Relaxed surfaces of Y3Ga5O12 (Ia-3d)

Miller indices refer to the conventional cell with roughly a = 12.3 Å. A slab's termination, or an adsorbate's site, needn't be the most stable one. Unless it was free, the lattice is the bulk crystal's, which may come from another functional.

A (210) slab (80 Ga, 192 O and 48 Y atoms), relaxed in r2SCAN with the first 130 atoms held:
320
Lattice="12.2821 0 0 0 27.4636 0 0 0 26.098" pbc="T T F"
O 7.983 0.455 11.032
O 3.409 3.903 11.003
O 1.229 9.613 11.041
O 10.441 14.187 11.032
O 2.732 17.634 11.003
O 4.912 23.345 11.041
Ga 0 8.239 11.112
Y 6.141 8.239 11.112
Y 0 21.971 11.112
Ga 6.141 21.971 11.112
O 8.533 7.814 11.278
O 7.37 10.219 11.344
O 9.89 21.546 11.278
O 11.053 23.95 11.344
O 5.463 6.013 11.374
O 0.678 19.745 11.374
O 11.943 4.149 11.742
O 0.678 6.619 11.676
O 6.48 17.881 11.742
O 5.463 20.351 11.676
Y 1.535 2.746 11.799
Ga 4.606 2.746 11.799
Y 7.676 2.746 11.799
Ga 10.747 2.746 11.799
Y 3.071 6.179 11.799
Ga 9.212 6.179 11.799
Ga 3.071 9.612 11.799
Ga 9.212 9.612 11.799
Y 3.071 13.045 11.799
Ga 9.212 13.045 11.799
Ga 1.535 16.478 11.799
Y 4.606 16.478 11.799
Ga 7.676 16.478 11.799
Y 10.747 16.478 11.799
Y 3.071 19.911 11.799
Ga 9.212 19.911 11.799
Ga 3.071 23.344 11.799
Ga 9.212 23.344 11.799
Y 3.071 26.777 11.799
Ga 9.212 26.777 11.799
O 11.943 1.344 11.856
O 5.463 12.605 11.921
O 6.48 15.076 11.856
O 0.678 26.337 11.921
O 0.678 13.211 12.224
O 5.463 26.943 12.224
O 11.053 9.006 12.254
O 9.89 11.411 12.32
O 7.37 22.738 12.254
O 8.533 25.143 12.32
Y 0 10.985 12.486
Ga 6.141 10.985 12.486
Ga 0 24.717 12.486
Y 6.141 24.717 12.486
O 3.409 1.59 12.595
O 7.983 5.038 12.566
O 4.912 9.612 12.557
O 2.732 15.322 12.595
O 10.441 18.769 12.566
O 1.229 23.344 12.557
O 2.392 11.108 12.925
O 3.749 24.84 12.925
O 5.802 3.542 12.955
O 0.339 17.274 12.955
O 2.732 8.182 13.143
O 3.409 21.914 13.143
O 9.55 2.803 13.202
O 1.842 4.735 13.172
Ga 0 5.493 13.172
Ga 6.141 5.493 13.172
O 10.441 6.251 13.173
O 8.873 16.535 13.202
O 4.3 18.466 13.172
Ga 0 19.225 13.172
Ga 6.141 19.225 13.172
O 7.983 19.983 13.173
O 6.48 7.443 13.389
O 8.533 13.609 13.419
O 11.943 21.175 13.389
O 9.89 27.341 13.419
O 8.873 9.395 13.749
O 9.55 23.127 13.749
O 7.37 1.374 13.787
O 4.3 5.948 13.778
O 11.053 15.105 13.787
O 1.842 19.68 13.778
Y 0 0 13.859
Ga 6.141 0 13.859
Ga 0 13.732 13.859
Y 6.141 13.732 13.859
O 3.749 13.306 14.025
O 2.392 27.038 14.025
O 1.229 1.979 14.09
O 6.819 11.506 14.12
O 4.912 15.711 14.09
O 11.604 25.238 14.12
O 11.604 12.112 14.423
O 6.819 25.844 14.423
Ga 3.071 1.373 14.545
Ga 9.212 1.373 14.545
Ga 3.071 4.806 14.545
Y 9.212 4.806 14.545
Ga 1.535 8.239 14.545
Y 4.606 8.239 14.545
Ga 7.676 8.239 14.545
Y 10.747 8.239 14.545
O 0.339 9.642 14.488
Ga 3.071 11.672 14.545
Y 9.212 11.672 14.545
Ga 3.071 15.105 14.545
Ga 9.212 15.105 14.545
Ga 3.071 18.538 14.545
Y 9.212 18.538 14.545
Y 1.535 21.971 14.545
Ga 4.606 21.971 14.545
Y 7.676 21.971 14.545
Ga 10.747 21.971 14.545
O 5.802 23.374 14.488
Ga 3.071 25.404 14.545
Y 9.212 25.404 14.545
O 0.339 6.836 14.602
O 5.802 20.568 14.602
O 11.604 4.366 14.668
O 6.819 18.098 14.668
O 4.912 0.767 15.001
O 6.819 4.972 14.971
O 1.229 14.499 15.001
O 11.604 18.704 14.971
O 3.749 3.172 15.066
O 2.392 16.904 15.066
O 4.514 7.55 7.553
O 1.627 21.282 7.553
O 7.732 9.034 7.798
O 10.691 22.765 7.798
O 8.823 5.672 7.897
O 12.023 10.401 7.919
O 9.6 19.404 7.897
O 6.4 24.132 7.919
O 8.392 2.549 7.965
Ga 6.052 8.344 7.984
O 10.032 16.28 7.965
Ga 0.089 22.076 7.984
O 3.324 12.413 8.127
O 2.817 26.145 8.127
Ga 0.365 8.773 8.232
Ga 5.776 22.505 8.232
O 11.099 4.107 8.344
O 2.115 8.938 8.278
O 9.42 12.191 8.297
O 7.324 17.839 8.344
O 4.026 22.67 8.278
O 9.003 25.923 8.297
O 3.615 2.141 8.398
O 2.526 15.872 8.398
Y 6.218 2.538 8.463
Y 12.206 16.27 8.463
O 4.891 4.456 8.642
O 1.25 18.188 8.642
O 6.766 0.467 8.675
Ga 12.063 2.66 8.664
O 11.657 14.198 8.675
Ga 6.36 16.392 8.664
O 11.457 1.053 8.838
Ga 9.121 4.092 8.76
O 6.966 14.784 8.838
Ga 9.302 17.823 8.76
Ga 3.014 0.477 8.904
Y 9.054 0.664 8.936
Y 8.981 7.435 8.916
Ga 3.263 7.546 8.861
Ga 3.127 14.209 8.904
Y 9.37 14.396 8.936
Y 9.442 21.166 8.916
Ga 2.878 21.277 8.861
Ga 10.697 11.154 9.039
Ga 7.726 24.885 9.039
Ga 3.159 3.932 9.104
Y 7.718 10.961 9.093
Y 1.596 11.309 9.097
Ga 4.564 11.315 9.086
O 6.01 12.345 9.059
Ga 2.982 17.663 9.104
Y 10.705 24.693 9.093
Ga 1.577 25.047 9.086
Y 4.545 25.04 9.097
O 0.131 26.077 9.059
O 5.541 9.724 9.196
O 0.6 23.456 9.196
O 2.41 5.898 9.348
O 6.709 7.076 9.286
O 11.759 7.668 9.319
O 3.731 19.629 9.348
O 11.714 20.808 9.286
O 6.664 21.4 9.319
O 1.24 3.455 9.476
O 4.901 17.187 9.476
Ga 6.069 5.392 9.701
Ga 0.072 19.123 9.701
Y 12.19 5.412 9.786
Y 6.233 19.144 9.786
O 7.331 4.08 9.876
O 9.654 9.845 9.871
O 11.092 17.812 9.876
O 8.77 23.576 9.871
O 1.802 13.385 9.955
O 4.339 27.117 9.955
O 1.793 0.691 10.33
O 10.069 5.763 10.278
O 11.962 11.781 10.255
Ga 6.217 13.72 10.336
O 4.348 14.423 10.33
O 8.354 19.495 10.278
O 6.461 25.513 10.255
Ga 12.206 27.452 10.336
Ga 6.181 0.026 10.412
O 9.564 2.738 10.415
Ga 12.242 13.758 10.412
O 8.859 16.469 10.415
O 3.358 11.075 10.5
O 8.003 13.001 10.484
O 2.783 24.807 10.5
O 10.42 26.732 10.484
O 5.802 1.967 10.688
O 3.695 8.056 10.661
O 0.339 15.698 10.688
O 2.446 21.788 10.661
Ga 0.071 2.775 15.279
Y 6.11 2.776 15.282
O 4.271 10.515 15.319
Y 0.031 16.508 15.282
Ga 6.07 16.506 15.279
O 1.87 24.247 15.319
O 8.908 7.07 15.377
O 9.515 20.801 15.377
O 11.049 1.478 15.453
O 7.374 15.21 15.453
O 8.49 2.89 15.658
O 6.582 9.068 15.744
O 9.933 16.622 15.658
O 11.841 22.8 15.744
O 9.504 13.657 15.84
O 8.919 27.389 15.84
O 2.695 8.404 15.928
Ga 6.062 11.043 15.949
O 1.785 11.682 15.886
O 3.446 22.136 15.928
Ga 0.079 24.775 15.949
O 4.356 25.414 15.886
O 10.389 10.12 16
Ga 12.214 11.039 15.995
O 8.034 23.852 16
Ga 6.209 24.771 15.995
O 5.718 12.957 16.086
O 0.423 26.689 16.086
O 2.522 5.43 16.257
O 3.619 19.162 16.257
Y 0.103 5.484 16.537
O 4.923 6.961 16.48
Y 6.038 19.216 16.537
O 1.218 20.693 16.48
Ga 6.079 5.51 16.613
Ga 0.062 19.241 16.613
O 2.813 1.19 16.661
O 7.996 11.479 16.698
O 3.328 14.922 16.661
O 10.427 25.21 16.698
O 0.811 3.439 16.832
O 5.33 17.171 16.832
Ga 7.691 0.357 17.125
Y 3.057 3.354 17.144
O 9.877 4.838 17.114
O 10.963 7.353 17.071
Ga 8.983 10.046 17.147
Y 1.447 13.555 17.053
Ga 10.732 14.089 17.125
Y 3.084 17.086 17.144
O 8.546 18.57 17.114
O 7.46 21.085 17.071
Ga 9.44 23.778 17.147
Y 4.694 27.287 17.053
Y 10.895 0.055 17.249
O 6.292 1.484 17.16
O 5.123 4.069 17.168
Ga 3.06 7.102 17.22
Y 7.529 13.787 17.249
O 12.131 15.216 17.16
O 1.018 17.801 17.168
Ga 3.081 20.834 17.22
Ga 9.256 3.115 17.285
Ga 9.042 6.851 17.26
O 11.741 12.503 17.275
Ga 9.168 16.847 17.285
Ga 9.381 20.583 17.26
O 6.682 26.235 17.275
Y 3.213 10.354 17.411
Y 2.928 24.086 17.411
O 0.658 9.942 17.516
Ga 4.552 13.634 17.481
O 5.483 23.674 17.516
Ga 1.589 27.365 17.481
O 7.317 6.333 17.725
Ga 0.13 8.293 17.71
O 5.449 10.447 17.667
O 11.106 20.065 17.725
Ga 6.011 22.025 17.71
O 0.692 24.179 17.667
O 1.238 6.895 17.944
Y 6.019 8.391 17.884
O 4.903 20.627 17.944
Y 0.122 22.123 17.884
O 8.519 8.602 18.046
O 3.197 12.527 18.041
O 9.904 22.334 18.046
O 2.944 26.258 18.041
O 9.186 1.486 18.053
O 9.237 15.218 18.053
O 0.24 0.579 18.443
O 3.816 8.339 18.4
O 5.901 14.311 18.443
O 2.325 22.071 18.4

A (211) slab (60 Ga, 144 O and 36 Y atoms), relaxed in r2SCAN with the first 118 atoms held:
240
Lattice="10.6366 0 0 0 17.3695 0 0 0 30.9175" pbc="T T F"
Ga 1.773 0 12.037
Ga 7.091 0 12.037
Ga 9.75 2.171 12.037
Ga 4.432 6.514 12.037
Ga 1.773 8.685 12.037
Ga 7.091 8.685 12.037
Ga 9.75 10.856 12.037
Ga 4.432 15.198 12.037
O 0.906 1.782 12.236
O 6.224 6.903 12.236
O 5.441 9.747 12.374
O 0.122 16.307 12.374
Ga 6.205 3.257 12.664
Ga 0.886 5.428 12.664
Y 6.205 11.942 12.664
Y 0.886 14.113 12.664
O 0.122 9.507 12.79
O 5.441 16.547 12.79
O 4.413 3.28 13.101
O 9.731 5.405 13.101
O 6.615 1.542 13.205
O 1.297 7.143 13.205
O 10.123 12.205 13.239
O 2.286 12.308 13.18
O 7.605 13.746 13.18
O 4.805 13.85 13.239
O 1.895 4.102 13.456
O 7.214 4.583 13.456
O 2.64 9.404 13.68
O 7.958 16.65 13.68
O 9.34 2.561 13.793
O 4.022 6.124 13.793
Y 4.432 1.086 13.918
Y 9.75 7.599 13.918
Ga 4.432 9.77 13.918
Ga 9.75 16.284 13.918
O 2.249 0.24 13.956
O 7.567 8.445 13.956
Y 0.886 2.171 14.544
Ga 3.546 4.342 14.544
Ga 8.864 4.342 14.544
Y 6.205 6.514 14.544
Y 0.886 10.856 14.544
O 4.805 11.486 14.485
Ga 3.546 13.027 14.544
Ga 8.864 13.027 14.544
O 10.123 14.569 14.485
Y 6.205 15.198 14.544
O 7.605 11.486 14.604
O 2.286 14.569 14.604
O 10.161 0.24 15.133
O 4.842 8.445 15.133
Y 7.977 1.086 15.171
Y 2.659 7.599 15.171
Ga 7.977 9.77 15.171
Ga 2.659 16.284 15.171
O 3.069 2.561 15.296
O 8.388 6.124 15.296
O 9.77 9.404 15.409
O 4.451 16.65 15.409
O 10.514 4.102 15.633
O 5.196 4.583 15.633
O 2.286 12.205 15.85
O 7.605 13.85 15.85
O 5.794 1.542 15.884
O 0.476 7.143 15.884
O 10.123 12.308 15.909
O 4.805 13.746 15.909
O 7.997 3.28 15.988
O 2.678 5.405 15.988
O 1.65 9.507 16.299
O 6.969 16.547 16.299
Ga 6.205 3.257 16.425
Ga 0.886 5.428 16.425
Y 6.205 11.942 16.425
Y 0.886 14.113 16.425
O 6.969 9.747 16.715
O 1.65 16.307 16.715
O 0.867 1.782 16.853
O 6.185 6.903 16.853
Ga 0 0 17.052
Ga 5.318 0 17.052
Ga 2.659 2.171 17.052
Ga 7.977 6.514 17.052
Ga 0 8.685 17.052
Ga 5.318 8.685 17.052
Ga 2.659 10.856 17.052
Ga 7.977 15.198 17.052
O 4.451 10.467 17.25
O 9.77 15.588 17.25
O 8.986 1.063 17.388
O 3.668 7.622 17.388
Y 9.75 3.257 17.678
Y 4.432 5.428 17.678
Ga 9.75 11.942 17.678
Ga 4.432 14.113 17.678
O 3.668 0.823 17.804
O 8.986 7.862 17.804
O 7.958 11.964 18.115
O 2.64 14.09 18.115
O 5.832 3.623 18.194
O 0.513 5.061 18.194
O 10.161 10.226 18.219
O 4.842 15.828 18.219
O 3.032 3.52 18.253
O 8.35 5.165 18.253
O 5.441 12.787 18.47
O 0.122 13.267 18.47
O 6.185 0.719 18.694
O 0.867 7.966 18.694
O 2.249 11.245 18.807
O 7.567 14.809 18.807
Ga 7.977 1.086 18.932
Ga 2.659 7.599 18.932
Y 7.977 9.77 18.932
Y 2.659 16.284 18.932
O 5.794 8.925 18.97
O 0.476 17.129 18.97
Ga 2.737 11.991 8.033
Ga 8.055 14.063 8.033
O 0.947 12.037 8.1
O 6.266 14.017 8.1
O 2.977 10.237 8.306
O 8.296 15.818 8.306
O 9.015 12.648 8.388
O 3.697 13.406 8.388
O 9.618 1.131 8.694
O 4.3 7.553 8.694
O 9.397 9.122 8.908
O 5.856 11.155 8.866
O 0.538 14.899 8.866
O 4.078 16.932 8.908
Y 0.809 10.067 9.133
Y 6.127 15.987 9.133
Ga 0.68 1.425 9.154
Ga 5.998 7.26 9.154
O 1.268 3.107 9.311
O 6.586 5.578 9.311
Ga 5.359 12.915 9.429
Ga 0.041 13.14 9.429
Y 7.938 10.868 9.464
Y 2.62 15.186 9.464
O 4.2 2.804 9.573
O 9.519 5.881 9.573
Y 7.921 2.037 9.651
Y 2.602 6.647 9.651
Ga 5.328 4.25 9.765
Ga 0.01 4.435 9.765
Ga 4.38 0.99 9.988
Ga 9.699 7.694 9.988
O 6.577 8.717 10.038
Y 4.477 9.822 9.962
Y 9.796 16.232 9.962
O 1.259 17.338 10.038
O 6.254 0.716 10.201
O 0.936 7.969 10.201
O 10.166 11.377 10.332
O 4.848 14.677 10.332
O 7.021 12.804 10.617
O 1.703 13.25 10.617
O 9.353 3.49 10.765
O 4.035 5.195 10.765
O 6.662 3.56 10.903
O 1.344 5.125 10.903
O 2.23 10.209 10.924
O 4.447 11.916 10.939
O 9.765 14.138 10.939
O 7.549 15.846 10.924
O 8.698 0.867 11.292
O 3.38 7.818 11.292
Y 2.721 3.223 11.423
Y 8.039 5.461 11.423
Ga 2.693 11.937 11.448
Ga 8.011 14.117 11.448
O 3.43 1.084 11.6
O 8.749 7.601 11.6
O 7.964 10.413 11.738
O 2.645 15.641 11.738
O 8.309 2.789 19.493
O 2.991 5.896 19.493
O 0.446 2.819 19.632
Ga 1.759 4.291 19.62
Ga 7.077 4.394 19.62
O 5.764 5.866 19.632
Y 4.508 10.896 19.648
Ga 7.117 12.984 19.597
Ga 1.799 13.07 19.597
Y 9.826 15.158 19.648
Y 4.326 2.23 19.653
Y 9.644 6.455 19.653
O 3.139 8.949 20.034
O 8.458 17.105 20.034
Ga 0.807 1.069 20.24
Ga 6.126 7.615 20.24
Y 0.986 9.884 20.208
Y 6.304 16.17 20.208
O 6.688 11.194 20.341
O 1.37 14.86 20.341
O 2.638 0.746 20.369
O 7.956 7.939 20.369
O 3.439 12.734 20.615
O 8.757 13.321 20.615
O 3.058 3.663 20.859
O 8.376 5.021 20.859
O 9.431 10.294 20.881
O 0.895 11.99 20.94
O 6.213 14.064 20.94
O 4.112 15.761 20.881
O 5.839 3.498 21.007
O 0.521 5.186 21.007
Y 9.557 3.275 21.335
Y 4.239 5.41 21.335
O 4.986 0.912 21.608
O 10.305 7.772 21.608
Ga 9.786 12.054 21.551
Ga 4.467 14 21.551
O 10.327 1.157 21.667
O 5.008 7.528 21.667
Ga 3.568 8.761 21.916
Ga 8.751 8.853 21.854
Ga 3.432 17.201 21.854
Ga 8.886 17.293 21.916
Ga 6.353 2.024 21.966
Ga 1.034 6.661 21.966
O 4.609 10.383 21.957
O 9.927 15.672 21.957
O 2.016 9.75 22.263
Ga 6.416 10.826 22.276
Ga 1.098 15.229 22.276
O 7.335 16.305 22.263
O 8.03 1.845 22.403
O 2.711 6.839 22.403
Y 2.562 11.981 22.666
Y 7.88 14.073 22.666
O 7.41 9.385 22.86
O 2.092 16.669 22.86
O 6.709 12.367 23.13
O 1.391 13.687 23.13
O 9.449 12.647 23.194
O 4.13 13.407 23.194

A (210) slab (80 Ga, 192 O and 48 Y atoms), relaxed in r2SCAN with the first 120 atoms held:
320
Lattice="12.2821 0 0 0 27.4636 0 0 0 26.3443" pbc="T T F"
O 8.533 7.814 11.278
O 7.37 10.219 11.344
O 9.89 21.546 11.278
O 11.053 23.95 11.344
O 5.463 6.013 11.374
O 0.678 19.745 11.374
O 11.943 4.149 11.742
O 0.678 6.619 11.676
O 6.48 17.881 11.742
O 5.463 20.351 11.676
Y 1.535 2.746 11.799
Ga 4.606 2.746 11.799
Y 7.676 2.746 11.799
Ga 10.747 2.746 11.799
Y 3.071 6.179 11.799
Ga 9.212 6.179 11.799
Ga 3.071 9.612 11.799
Ga 9.212 9.612 11.799
Y 3.071 13.045 11.799
Ga 9.212 13.045 11.799
Ga 1.535 16.478 11.799
Y 4.606 16.478 11.799
Ga 7.676 16.478 11.799
Y 10.747 16.478 11.799
Y 3.071 19.911 11.799
Ga 9.212 19.911 11.799
Ga 3.071 23.344 11.799
Ga 9.212 23.344 11.799
Y 3.071 26.777 11.799
Ga 9.212 26.777 11.799
O 11.943 1.344 11.856
O 5.463 12.605 11.921
O 6.48 15.076 11.856
O 0.678 26.337 11.921
O 0.678 13.211 12.224
O 5.463 26.943 12.224
O 11.053 9.006 12.254
O 9.89 11.411 12.32
O 7.37 22.738 12.254
O 8.533 25.143 12.32
Y 0 10.985 12.486
Ga 6.141 10.985 12.486
Ga 0 24.717 12.486
Y 6.141 24.717 12.486
O 3.409 1.59 12.595
O 7.983 5.038 12.566
O 4.912 9.612 12.557
O 2.732 15.322 12.595
O 10.441 18.769 12.566
O 1.229 23.344 12.557
O 2.392 11.108 12.925
O 3.749 24.84 12.925
O 5.802 3.542 12.955
O 0.339 17.274 12.955
O 2.732 8.182 13.143
O 3.409 21.914 13.143
O 9.55 2.803 13.202
O 1.842 4.735 13.172
Ga 0 5.493 13.172
Ga 6.141 5.493 13.172
O 10.441 6.251 13.173
O 8.873 16.535 13.202
O 4.3 18.466 13.172
Ga 0 19.225 13.172
Ga 6.141 19.225 13.172
O 7.983 19.983 13.173
O 6.48 7.443 13.389
O 8.533 13.609 13.419
O 11.943 21.175 13.389
O 9.89 27.341 13.419
O 8.873 9.395 13.749
O 9.55 23.127 13.749
O 7.37 1.374 13.787
O 4.3 5.948 13.778
O 11.053 15.105 13.787
O 1.842 19.68 13.778
Y 0 0 13.859
Ga 6.141 0 13.859
Ga 0 13.732 13.859
Y 6.141 13.732 13.859
O 3.749 13.306 14.025
O 2.392 27.038 14.025
O 1.229 1.979 14.09
O 6.819 11.506 14.12
O 4.912 15.711 14.09
O 11.604 25.238 14.12
O 11.604 12.112 14.423
O 6.819 25.844 14.423
Ga 3.071 1.373 14.545
Ga 9.212 1.373 14.545
Ga 3.071 4.806 14.545
Y 9.212 4.806 14.545
Ga 1.535 8.239 14.545
Y 4.606 8.239 14.545
Ga 7.676 8.239 14.545
Y 10.747 8.239 14.545
O 0.339 9.642 14.488
Ga 3.071 11.672 14.545
Y 9.212 11.672 14.545
Ga 3.071 15.105 14.545
Ga 9.212 15.105 14.545
Ga 3.071 18.538 14.545
Y 9.212 18.538 14.545
Y 1.535 21.971 14.545
Ga 4.606 21.971 14.545
Y 7.676 21.971 14.545
Ga 10.747 21.971 14.545
O 5.802 23.374 14.488
Ga 3.071 25.404 14.545
Y 9.212 25.404 14.545
O 0.339 6.836 14.602
O 5.802 20.568 14.602
O 11.604 4.366 14.668
O 6.819 18.098 14.668
O 4.912 0.767 15.001
O 6.819 4.972 14.971
O 1.229 14.499 15.001
O 11.604 18.704 14.971
O 3.749 3.172 15.066
O 2.392 16.904 15.066
Ga 6.136 22.297 7.833
O 2.876 25.165 7.809
O 12.012 10.451 7.869
O 9.984 16.316 7.932
O 6.518 24.075 7.895
O 8.458 2.67 7.971
O 3.293 12.298 8.059
O 4.303 22.538 8.087
O 2.632 9.234 8.153
O 3.746 2.396 8.344
O 9.327 12.174 8.3
O 2.411 15.696 8.332
O 9.078 25.937 8.32
O 11.026 4.151 8.381
O 7.406 17.871 8.386
Y 6.248 2.636 8.474
Y 12.208 16.18 8.47
Ga 12.11 2.739 8.614
Ga 6.337 16.41 8.554
O 6.823 0.564 8.68
O 4.965 4.645 8.661
O 11.582 14.187 8.692
O 1.288 18.198 8.665
O 6.974 14.835 8.817
Y 9.063 0.67 8.935
O 11.501 1.134 8.867
Ga 10.713 11.104 8.876
Ga 3.07 13.995 8.866
Y 9.355 14.309 8.935
Y 1.48 10.999 8.955
Ga 4.513 11.164 9.031
Ga 1.577 24.789 8.989
Y 4.536 24.805 9
Ga 7.781 24.857 8.984
Ga 9.217 3.922 9.134
Ga 3.218 4.163 9.118
Ga 2.868 7.808 9.076
O 5.76 9.761 9.148
O 5.844 12.436 9.073
Ga 2.894 17.325 9.097
Ga 9.231 17.577 9.061
O 0.36 26.172 9.091
Ga 3.226 0.919 9.159
O 7.112 7.004 9.16
Y 9.25 7.673 9.205
O 4.856 17.262 9.231
O 11.413 20.687 9.17
Y 9.343 21.299 9.201
Ga 3.465 21.433 9.174
O 0.299 23.447 9.165
O 1.289 3.564 9.342
O 2.366 6.008 9.328
Y 7.584 11.193 9.285
Y 10.863 24.927 9.296
O 6.812 21.389 9.387
O 11.484 7.544 9.521
O 3.971 19.762 9.481
Ga 6.21 5.525 9.731
O 9.469 9.78 9.714
Ga 0.039 19.143 9.699
O 8.943 23.495 9.704
Y 12.206 5.524 9.794
O 11.039 17.825 9.787
Y 6.172 19.148 9.804
O 4.302 27.075 9.779
O 7.366 4.069 9.876
O 1.743 13.266 9.926
O 9.761 5.561 10.105
O 8.616 19.403 10.082
O 6.54 25.513 10.217
O 11.819 11.718 10.299
O 4.28 14.512 10.28
Ga 0.004 0.035 10.362
O 1.866 0.865 10.369
O 9.565 2.61 10.444
Ga 12.22 13.632 10.418
Ga 6.109 13.753 10.375
O 8.855 16.393 10.438
Ga 6.204 27.442 10.384
O 3.394 11.029 10.516
O 7.965 13.061 10.479
O 2.768 24.77 10.508
O 10.459 26.792 10.484
O 5.756 1.957 10.641
O 0.341 15.739 10.645
O 2.42 21.842 10.588
O 3.731 8.029 10.677
Y 6.064 8.346 10.866
Y 0.061 22.002 10.922
O 3.364 3.9 11.012
Ga 12.234 8.253 11.048
O 1.244 9.527 10.975
O 2.797 17.603 10.975
O 4.91 23.273 10.961
O 7.996 0.476 11.058
O 10.42 14.221 11.054
Ga 6.163 21.951 11.113
Y 6.207 2.757 15.184
Ga 12.277 2.762 15.18
Y 12.227 16.473 15.203
O 8.926 7.061 15.326
O 4.285 10.487 15.298
O 7.352 15.148 15.262
Ga 6.106 16.467 15.304
O 9.505 20.853 15.307
O 1.851 24.246 15.279
O 11.084 1.408 15.364
O 8.566 2.936 15.712
O 6.518 8.972 15.734
O 9.893 16.702 15.663
O 11.906 22.772 15.699
O 9.509 13.654 15.787
O 8.908 27.397 15.823
O 2.695 8.311 15.914
O 1.845 11.692 15.887
O 3.43 22.121 15.9
Ga 0.054 24.7 15.943
O 4.277 25.457 15.886
O 10.48 10.118 15.996
Ga 0.031 11.056 15.983
Ga 6.109 11.063 15.979
O 7.963 23.963 15.989
Ga 6.078 24.726 15.993
O 5.769 12.938 16.093
O 0.333 26.644 16.116
O 2.468 5.293 16.281
O 3.596 19.141 16.255
O 2.632 1.162 16.485
Y 0.052 5.6 16.529
O 4.865 6.849 16.494
O 8.008 11.319 16.538
O 3.44 14.826 16.476
O 1.223 20.659 16.456
O 10.431 25.082 16.529
Ga 6.152 5.557 16.596
Y 6.113 19.154 16.596
Ga 12.279 19.27 16.605
O 5.318 17.151 16.809
O 7.396 21.27 16.914
O 0.649 3.359 16.987
O 9.887 5.075 17.026
O 11.077 7.452 16.955
O 8.581 18.882 16.958
O 6.623 1.326 17.098
O 5.359 3.954 17.094
O 11.82 15.109 17.068
O 0.864 17.74 17.107
Y 3.179 3.206 17.216
Ga 9.079 6.881 17.227
Ga 9.084 10.06 17.166
O 11.959 12.408 17.248
Y 1.51 13.699 17.215
Y 3.109 16.872 17.238
Ga 9.336 20.625 17.21
Ga 3.083 20.77 17.188
Ga 9.287 23.857 17.23
O 6.37 26.114 17.249
Y 4.614 27.402 17.198
Ga 3.062 7.069 17.253
Ga 10.621 13.66 17.275
Y 10.628 27.245 17.314
Ga 1.572 27.271 17.328
Ga 7.738 27.289 17.322
Y 3.217 10.394 17.407
Ga 4.581 13.56 17.425
Y 2.923 24.052 17.405
Ga 8.99 3.451 17.504
O 0.806 9.932 17.534
Y 7.604 14.076 17.454
Ga 9.411 17.172 17.486
O 5.331 23.638 17.489
O 11.119 20.231 17.643
O 7.323 6.406 17.683
Ga 0.217 8.326 17.718
O 5.462 10.432 17.667
Ga 5.928 22.012 17.679
O 0.676 24.202 17.669
Y 6.02 8.41 17.893
O 4.898 20.575 17.948
Y 0.115 22.115 17.882
O 1.245 6.845 17.968
O 8.627 8.579 18.028
O 3.217 12.494 18.038
O 8.096 16.086 17.957
O 9.833 22.385 18.02
O 2.877 26.267 18.047
O 10.233 2.207 18.118
Ga 11.972 2.285 18.072
Ga 6.133 2.672 18.321
Ga 0.049 16.452 18.3
O 2.324 22.057 18.342
O 0.319 0.673 18.426
O 3.832 8.307 18.397
O 4.442 1.973 18.542
O 5.746 14.315 18.528
O 1.701 15.687 18.542
O 8.99 26.756 18.494
O 9.389 13.507 18.569
O 10.813 17.334 18.641
O 7.675 3.458 18.748
